Relaxed surfaces of CdZnTe2 (I-42d)

Miller indices refer to the conventional cell with roughly a = 6.4 Å, c = 12.6 Å. A slab's termination, or an adsorbate's site, needn't be the most stable one. Unless it was free, the lattice is the bulk crystal's, which may come from another functional.

A (102) slab with O added as an adsorbate (8 Cd, 1 O, 16 Te and 8 Zn atoms), relaxed in r2SCAN+rVV10 with the first 16 atoms held:
33
Lattice="6.3214 0 0 0 17.7618 0 0 0 21.2573" pbc="T T F"
Te 4.815 2.364 5.725
Te 4.934 6.648 5.779
Te 4.586 15.529 5.838
Te 4.697 10.929 5.895
Cd 5.993 0.021 6.627
Zn 6.004 4.463 6.642
Cd 5.984 13.271 6.641
Zn 5.996 8.832 6.663
Cd 3.348 2.212 8.104
Cd 3.31 6.649 8.055
Zn 3.303 11.058 8.095
Zn 3.345 15.501 8.13
Te 1.684 8.953 8.278
Te 1.869 13.286 8.323
Te 1.579 4.42 8.39
Te 1.76 17.633 8.445
Te 4.907 15.631 10.296
Te 5.028 2.187 10.428
Te 4.976 6.46 10.374
Te 4.649 11.07 10.426
Cd 0.127 13.266 10.615
Zn 0.184 17.747 10.621
Zn 0.207 4.369 10.652
Cd 0.122 8.861 10.744
Cd 2.838 2.195 12.114
Zn 3.128 6.311 12.143
Zn 2.705 11.306 12.118
Cd 2.82 15.591 12.092
O 3.173 8.057 12.761
Te 1.378 0.013 12.94
Te 1.533 4.505 12.898
Te 1.519 13.359 13.045
Te 1.64 9.179 13.098

A (102) slab with O added as an adsorbate (8 Cd, 1 O, 16 Te and 8 Zn atoms), relaxed in r2SCAN+rVV10 with the first 16 atoms held:
33
Lattice="6.3214 0 0 0 17.7618 0 0 0 21.2573" pbc="T T F"
Te 4.815 2.364 5.725
Te 4.934 6.648 5.779
Te 4.586 15.529 5.838
Te 4.697 10.929 5.895
Cd 5.993 0.021 6.627
Zn 6.004 4.463 6.642
Cd 5.984 13.271 6.641
Zn 5.996 8.832 6.663
Cd 3.348 2.212 8.104
Cd 3.31 6.649 8.055
Zn 3.303 11.058 8.095
Zn 3.345 15.501 8.13
Te 1.684 8.953 8.278
Te 1.869 13.286 8.323
Te 1.579 4.42 8.39
Te 1.76 17.633 8.445
Te 5.02 15.582 10.224
Te 5.016 2.139 10.428
Te 4.679 11.001 10.416
Te 4.815 6.44 10.473
Zn 0.206 17.712 10.595
Zn 0.134 4.361 10.651
Cd 0.089 8.768 10.664
Cd 0.195 13.191 10.717
Cd 2.797 2.161 12.075
Zn 2.804 6.486 12.072
Zn 2.732 10.713 12.087
Cd 3.131 15.855 12.195
Te 1.488 4.439 12.88
O 3.201 13.891 12.911
Te 1.652 8.586 12.98
Te 1.35 17.729 12.95
Te 1.629 12.8 13.106

A (102) slab with S added as an adsorbate (8 Cd, 1 S, 16 Te and 8 Zn atoms), relaxed in r2SCAN+rVV10 with the first 16 atoms held:
33
Lattice="6.3214 0 0 0 17.7618 0 0 0 21.2573" pbc="T T F"
Te 4.815 2.364 5.725
Te 4.934 6.648 5.779
Te 4.586 15.529 5.838
Te 4.697 10.929 5.895
Cd 5.993 0.021 6.627
Zn 6.004 4.463 6.642
Cd 5.984 13.271 6.641
Zn 5.996 8.832 6.663
Cd 3.348 2.212 8.104
Cd 3.31 6.649 8.055
Zn 3.303 11.058 8.095
Zn 3.345 15.501 8.13
Te 1.684 8.953 8.278
Te 1.869 13.286 8.323
Te 1.579 4.42 8.39
Te 1.76 17.633 8.445
Te 4.793 10.99 10.299
Te 5.015 2.215 10.415
Te 4.882 15.566 10.37
Te 4.836 6.544 10.484
Zn 0.136 17.738 10.618
Zn 0.133 4.444 10.656
Cd 0.217 8.8 10.702
Cd 0.221 13.185 10.658
Cd 2.808 2.339 12.074
Zn 2.832 6.697 12.102
Cd 2.721 15.698 12.104
Zn 3.29 10.842 12.398
Te 1.343 0.163 12.926
Te 1.501 4.635 12.867
Te 1.783 8.87 13.011
Te 1.31 13.551 13.254
S 3.541 12.682 13.639

A (102) slab with S added as an adsorbate (8 Cd, 1 S, 16 Te and 8 Zn atoms), relaxed in r2SCAN+rVV10 with the first 16 atoms held:
33
Lattice="6.3214 0 0 0 17.7618 0 0 0 21.2573" pbc="T T F"
Te 4.815 2.364 5.725
Te 4.934 6.648 5.779
Te 4.586 15.529 5.838
Te 4.697 10.929 5.895
Cd 5.993 0.021 6.627
Zn 6.004 4.463 6.642
Cd 5.984 13.271 6.641
Zn 5.996 8.832 6.663
Cd 3.348 2.212 8.104
Cd 3.31 6.649 8.055
Zn 3.303 11.058 8.095
Zn 3.345 15.501 8.13
Te 1.684 8.953 8.278
Te 1.869 13.286 8.323
Te 1.579 4.42 8.39
Te 1.76 17.633 8.445
Te 4.856 15.569 10.307
Te 5.066 2.186 10.363
Te 4.754 11.035 10.365
Te 4.865 6.469 10.488
Zn 0.153 17.704 10.547
Zn 0.192 4.38 10.659
Cd 0.143 8.797 10.699
Cd 0.2 13.263 10.672
Zn 2.856 6.568 12.108
Zn 2.863 10.964 12.12
Cd 2.886 15.456 12.276
Cd 3.146 2.217 12.357
Te 1.583 4.433 12.87
Te 1.787 8.762 12.96
Te 1.68 13.065 13.039
Te 0.692 17.285 13.053
S 3.056 0.036 13.592

A (102) slab with S added as an adsorbate (8 Cd, 1 S, 16 Te and 8 Zn atoms), relaxed in r2SCAN+rVV10 with the first 16 atoms held:
33
Lattice="6.3214 0 0 0 17.7618 0 0 0 21.2573" pbc="T T F"
Te 4.815 2.364 5.725
Te 4.934 6.648 5.779
Te 4.586 15.529 5.838
Te 4.697 10.929 5.895
Cd 5.993 0.021 6.627
Zn 6.004 4.463 6.642
Cd 5.984 13.271 6.641
Zn 5.996 8.832 6.663
Cd 3.348 2.212 8.104
Cd 3.31 6.649 8.055
Zn 3.303 11.058 8.095
Zn 3.345 15.501 8.13
Te 1.684 8.953 8.278
Te 1.869 13.286 8.323
Te 1.579 4.42 8.39
Te 1.76 17.633 8.445
Te 4.95 15.571 10.312
Te 4.877 6.459 10.404
Te 4.625 11.043 10.39
Te 5.049 2.2 10.452
Cd 0.069 8.826 10.571
Zn 0.184 17.723 10.634
Zn 0.212 4.408 10.675
Cd 0.2 13.194 10.692
Cd 2.836 2.278 12.139
Cd 2.867 15.458 12.146
Zn 3.154 6.655 12.305
Zn 2.839 10.849 12.304
Te 1.598 4.675 12.881
Te 1.466 17.745 12.904
Te 1.72 13.095 13.048
Te 0.796 9.164 13.234
S 3.209 8.666 13.425

A (102) slab (8 Cd, 16 Te and 8 Zn atoms), relaxed in r2SCAN+rVV10 with the first 16 atoms held:
32
Lattice="6.3214 0 0 0 17.7618 0 0 0 21.2573" pbc="T T F"
Te 4.815 2.364 5.725
Te 4.934 6.648 5.779
Te 4.586 15.529 5.838
Te 4.697 10.929 5.895
Cd 5.993 0.021 6.627
Zn 6.004 4.463 6.642
Cd 5.984 13.271 6.641
Zn 5.996 8.832 6.663
Cd 3.348 2.212 8.104
Cd 3.31 6.649 8.055
Zn 3.303 11.058 8.095
Zn 3.345 15.501 8.13
Te 1.684 8.953 8.278
Te 1.869 13.286 8.323
Te 1.579 4.42 8.39
Te 1.76 17.633 8.445
Te 4.923 15.583 10.311
Te 5.031 2.171 10.432
Te 4.742 11.036 10.364
Te 4.844 6.504 10.476
Zn 0.184 17.716 10.625
Zn 0.141 4.401 10.659
Cd 0.149 8.805 10.701
Cd 0.189 13.243 10.654
Cd 2.82 2.188 12.106
Zn 2.837 6.625 12.092
Zn 2.849 10.997 12.113
Cd 2.833 15.437 12.125
Te 1.535 4.531 12.857
Te 1.428 17.693 12.915
Te 1.778 8.812 12.973
Te 1.659 13.095 13.029
